Relaxed point defects in FeAl2Li3O6 (P43212)

Each is one defect in a periodic cell, named by the atoms that it adds and removes. Nearby atoms may have rearranged, and its site needn't be the most stable one. Unless it was free, the lattice is the bulk crystal's, which may come from another functional.

One O vacancy (Al32Fe16Li48O95, net moment 78 μB), relaxed in r2SCAN+U:
191
Lattice="10.4714 0 0 0 10.4714 0 0 0 18.8947" pbc="T T T"
Li 4.274 4.248 0.045
Fe 6.123 6.164 0.029
O 1.106 4.259 0.104
O 6.28 9.257 0.109
O 0.951 9.451 0.112
O 6.268 4.285 0.18
Fe 6.312 0.704 0.287
Fe 0.573 0.841 0.264
Li 3.563 1.608 1.465
O 1.565 1.795 1.518
O 1.545 6.995 1.521
Li 8.714 1.685 1.613
Al 1.717 3.535 1.601
Li 8.807 6.837 1.576
Li 3.544 6.907 1.556
O 6.817 6.907 1.59
Al 6.912 8.668 1.626
Al 1.657 8.765 1.575
O 6.83 1.841 1.695
Al 6.928 3.574 1.657
O 3.469 3.738 1.709
O 8.698 3.773 1.706
O 8.668 8.895 1.734
O 3.414 8.952 1.688
O 0.849 4.172 2.994
O 0.823 9.376 2.999
O 6.042 9.36 2.991
O 6.067 4.209 3.055
Al 4.305 4.35 3.122
Al 9.563 4.349 3.117
Al 4.282 9.568 3.085
Al 9.537 9.56 3.107
O 4.151 0.855 3.186
O 9.416 0.852 3.187
Li 0.956 0.976 3.154
Li 6.149 0.991 3.201
O 4.148 6.112 3.197
O 9.434 6.107 3.223
Li 0.956 6.217 3.17
Li 6.165 6.191 3.21
O 3.656 3.601 4.579
O 8.916 3.593 4.571
O 3.653 8.842 4.566
O 8.897 8.845 4.587
Fe 3.514 1.717 4.709
Fe 8.755 1.711 4.711
Li 1.614 3.627 4.714
Li 6.854 3.623 4.726
Fe 3.512 6.964 4.729
Fe 8.757 6.965 4.735
Li 1.606 8.863 4.71
Li 6.837 8.862 4.715
O 1.632 1.576 4.867
O 6.876 1.576 4.886
O 1.632 6.816 4.88
O 6.875 6.822 4.885
O 4.368 1.071 6.25
Al 0.896 0.933 6.328
Al 6.127 0.931 6.336
O 9.607 1.07 6.252
Li 4.259 4.297 6.273
Li 9.497 4.294 6.275
Al 0.894 6.168 6.338
Al 6.133 6.169 6.337
O 4.372 6.305 6.258
O 9.605 6.304 6.268
Li 4.253 9.538 6.266
Li 9.494 9.539 6.279
O 1.078 4.409 6.435
O 6.318 4.41 6.435
O 1.078 9.645 6.435
O 6.308 9.643 6.434
O 1.519 1.789 7.733
O 6.75 1.788 7.74
O 1.52 7.023 7.742
O 6.753 7.024 7.742
Al 1.701 3.548 7.831
Al 6.936 3.546 7.831
Al 1.701 8.782 7.831
Al 6.932 8.783 7.83
Li 3.57 1.677 7.875
Li 8.808 1.673 7.877
O 3.462 3.686 7.912
O 8.698 3.68 7.915
Li 3.573 6.912 7.884
Li 8.805 6.912 7.887
O 3.462 8.92 7.91
O 8.694 8.921 7.914
O 0.968 4.188 9.302
O 6.197 4.191 9.295
O 0.969 9.419 9.303
O 6.193 9.425 9.295
Li 0.99 1.003 9.434
Li 6.216 0.997 9.423
Fe 4.317 4.334 9.439
Fe 9.558 4.329 9.439
Li 0.99 6.239 9.446
Li 6.221 6.237 9.433
Fe 4.313 9.567 9.44
Fe 9.558 9.564 9.438
O 4.165 0.979 9.586
O 9.422 0.974 9.58
O 4.171 6.215 9.594
O 9.414 6.21 9.589
Al 3.526 1.721 11.045
Al 8.77 1.707 11.038
O 3.659 3.481 10.972
O 8.914 3.468 10.975
Li 1.66 3.602 11.007
Li 6.904 3.575 10.972
Al 8.767 6.947 11.048
O 3.664 8.713 10.976
O 8.905 8.708 10.972
Li 1.663 8.819 11.004
Li 6.895 8.818 10.982
O 7.01 1.522 11.117
O 7.007 6.768 11.14
Al 3.532 6.953 11.057
O 1.767 1.538 11.158
O 1.774 6.767 11.172
O 4.386 1.099 12.447
O 9.621 1.077 12.445
Al 0.908 0.902 12.544
Al 6.144 0.904 12.511
Al 6.149 6.128 12.529
O 4.39 6.33 12.462
O 9.623 6.321 12.452
Li 4.275 4.267 12.596
Li 9.529 4.267 12.6
O 6.288 4.368 12.595
Al 0.91 6.161 12.573
Li 4.255 9.522 12.607
Li 9.518 9.494 12.598
O 1.05 9.615 12.643
O 6.274 9.614 12.617
O 1.056 4.398 12.671
O 1.526 1.631 14.031
O 6.817 1.651 13.952
O 6.815 6.841 13.992
O 1.525 6.91 14.049
Li 8.796 1.605 14.122
Fe 6.968 3.531 14.121
Fe 6.944 8.715 14.112
Li 3.638 1.614 14.196
Fe 1.7 3.511 14.177
Li 8.856 6.815 14.17
Li 3.588 6.888 14.164
Fe 1.668 8.796 14.206
O 8.854 3.636 14.303
O 3.574 3.674 14.309
O 8.82 8.879 14.293
O 3.548 8.951 14.322
Li 6.359 0.781 15.551
Li 0.735 0.975 15.603
O 6.109 4.232 15.616
Al 4.358 4.34 15.733
Li 0.945 6.158 15.737
Li 6.19 6.206 15.694
O 6.101 9.312 15.669
O 0.776 9.526 15.706
O 4.311 0.851 15.839
O 0.86 4.022 15.785
Al 9.56 4.238 15.802
Al 9.471 9.533 15.793
Al 4.342 9.556 15.779
O 9.123 0.809 15.897
O 9.416 6.002 15.876
O 4.117 6.08 15.866
O 3.907 3.394 17.161
O 8.815 3.427 17.174
O 8.896 8.609 17.154
O 3.676 8.7 17.153
O 6.604 1.721 17.259
Al 8.442 1.695 17.286
Al 4.694 1.79 17.282
Li 6.88 3.794 17.327
O 7.002 6.67 17.342
O 1.751 6.774 17.338
Al 3.51 6.949 17.278
Al 8.755 6.852 17.272
Li 6.848 8.674 17.326
Li 1.614 8.835 17.34
Li 1.922 3.739 17.37
O 9.191 1.012 18.718
O 9.497 6.246 18.743
O 4.242 6.292 18.735
O 4.323 1.004 18.758
Li 9.473 4.207 18.89
Fe 0.905 6.145 18.892
Li 9.349 9.382 18.877
Li 4.235 9.534 18.872
